Relaxed structures from a DFT study of the gas-phase oxidative addition Ru(tmm)(CO)2 + Si2H6 → Ru(SiH3)2(tmm)(CO)2; tmm: trimethylenemethane

They can include metastable forms and fragments. Learned potentials proposed many of the starting structures.

A free molecule (6 C, 12 H, 2 O, 1 Ru and 2 Si atoms, singlet), relaxed in ωB97X-D3(BJ):
23
pbc="F F F"
Ru -0.457 0.144 0.276
C 1.306 -0.947 0.994
H 2.043 -1.215 0.23
H 1.092 -1.728 1.73
C 1.237 0.431 1.412
C 1.384 1.363 0.321
H 2.16 1.16 -0.42
H 1.201 2.423 0.519
C 0.182 0.749 2.318
H -0.014 1.798 2.555
H -0.085 0.026 3.094
C -1.844 -0.963 0.998
O -2.668 -1.589 1.478
C -1.719 1.546 -0.078
O -2.453 2.4 -0.264
Si -0.524 -1.838 -1.142
H -0.42 -3.027 -0.248
H 0.582 -1.987 -2.127
H -1.803 -1.996 -1.883
Si 0.107 0.679 -2.041
H 1.492 0.31 -2.43
H -0.791 0.106 -3.086
H -0.008 2.157 -2.203

The reactants' complex (6 C, 12 H, 2 O, 1 Ru and 2 Si atoms, singlet), relaxed in ωB97X-D3(BJ):
23
pbc="F F F"
Ru 0.454 -0.776 -0.085
C 1.798 0.257 -1.493
H 2.582 -0.365 -1.935
H 2.113 1.253 -1.169
C 0.448 0.085 -1.95
C 0.055 -1.277 -2.181
H -0.993 -1.487 -2.414
H 0.782 -1.963 -2.626
C -0.527 0.844 -1.21
H -1.586 0.667 -1.42
H -0.28 1.874 -0.938
C 1.603 -2.3 0.203
O 2.295 -3.196 0.331
C -1.115 -1.603 0.637
O -2.072 -2.118 0.989
Si 0.347 1.06 1.614
H 0.92 0.95 2.991
H 1.009 2.251 1.021
H 1.3 -0.286 1.266
Si -1.907 1.467 2.011
H -2.669 1.695 0.756
H -2.055 2.666 2.881
H -2.502 0.302 2.719
